Relaxed structures from a DFT study of a free-standing (01-12) film of 3 cation layers cut from α (corundum, R-3c) Ga2O3; indexed on a 5.0 × 5.0 × 13.4 Å cell, bare

They can include metastable forms, forms that only their symmetry keeps from distorting, and reference structures, such as a clean host or a free molecule. Many lattices were held, and may come from another functional. Learned potentials proposed many of the starting structures, and made any amorphous part.

A film (6 Ga and 9 O atoms), relaxed in r2SCAN+rVV10:
15
Lattice="4.9907 0 0 0 5.3259 0 0 0 19" pbc="T T F"
O 4.323 0.556 7.007
O 3.313 3.268 7.102
Ga 2.725 5.051 7.43
Ga 4.871 2.304 7.478
O 1.584 1.154 7.975
O 1.022 3.772 7.972
Ga 0.124 5.224 8.767
Ga 2.476 2.777 8.889
O 4.208 1.921 9.294
O 3.307 4.663 9.324
O 0.856 5.232 10.518
O 1.792 2.333 10.596
Ga 2.609 0.483 10.724
Ga 0.115 1.661 10.965
O 3.778 1.026 11.993
